Relaxed point defects in AgNa2Sc3Se6 (P-31m)

Each is one defect in a periodic cell, named by the atoms that it adds and removes. Nearby atoms may have rearranged, and its site needn't be the most stable one. Unless it was free, the lattice is the bulk crystal's, which may come from another functional.

One Ag vacancy (Ag5Na12Sc18Se36), relaxed in r2SCAN+rVV10:
71
Lattice="-10.051 -5.8029 0 10.051 -5.8029 0 -20.102 0 13.7362" pbc="T T T"
Na 0 -7.794 0
Ag 3.35 -5.803 0.002
Na -6.75 -3.897 0
Na 6.75 -3.897 0
Na 0 -3.811 0
Na -3.301 -1.906 0
Na 3.301 -1.906 0
Se -1.12 -9.667 1.936
Se -4.464 -7.732 1.889
Se 2.238 -7.73 1.902
Se -7.812 -5.803 1.936
Se -1.123 -5.803 1.889
Se 5.576 -5.803 1.902
Se -4.464 -3.874 1.889
Se 2.238 -3.875 1.902
Se -1.12 -1.939 1.936
Sc -3.335 -9.664 3.439
Sc -6.702 -7.721 3.439
Sc -0.014 -7.746 3.439
Sc -10.051 -5.803 3.407
Sc -3.35 -5.803 3.428
Sc 3.35 -5.803 3.439
Sc -6.702 -3.885 3.439
Sc -0.014 -3.859 3.439
Sc -3.335 -1.942 3.439
Se -5.587 -9.677 4.979
Se -8.938 -7.73 4.985
Se -2.245 -7.717 4.993
Se -12.276 -5.803 4.985
Se -5.561 -5.803 4.993
Se 1.123 -5.803 4.979
Se -8.938 -3.876 4.985
Se -2.245 -3.889 4.993
Se -5.587 -1.929 4.979
Na -10.051 -9.673 6.868
Na -13.402 -7.738 6.868
Na -6.7 -7.738 6.868
Ag -16.752 -5.803 6.853
Ag -10.051 -5.803 6.868
Ag -3.35 -5.803 6.883
Na -13.402 -3.868 6.868
Na -6.7 -3.868 6.868
Na -10.051 -1.933 6.868
Se -17.857 -7.717 8.744
Se -14.541 -5.803 8.744
Se -17.857 -3.889 8.744
Se -14.515 -9.677 8.757
Se -11.164 -7.73 8.752
Se -21.225 -5.803 8.757
Se -7.826 -5.803 8.752
Se -11.164 -3.876 8.752
Se -14.515 -1.929 8.757
Sc -16.767 -9.664 10.297
Sc -20.088 -7.746 10.297
Sc -13.4 -7.721 10.297
Sc -23.452 -5.803 10.297
Sc -16.752 -5.803 10.309
Sc -10.051 -5.803 10.329
Sc -20.088 -3.859 10.297
Sc -13.4 -3.885 10.297
Sc -16.767 -1.942 10.297
Se -18.982 -9.667 11.8
Se -22.339 -7.73 11.834
Se -15.638 -7.732 11.847
Se -25.678 -5.803 11.834
Se -18.979 -5.803 11.847
Se -12.29 -5.803 11.8
Se -22.339 -3.875 11.834
Se -15.638 -3.874 11.847
Se -18.982 -1.939 11.8
Ag -23.452 -5.803 13.734
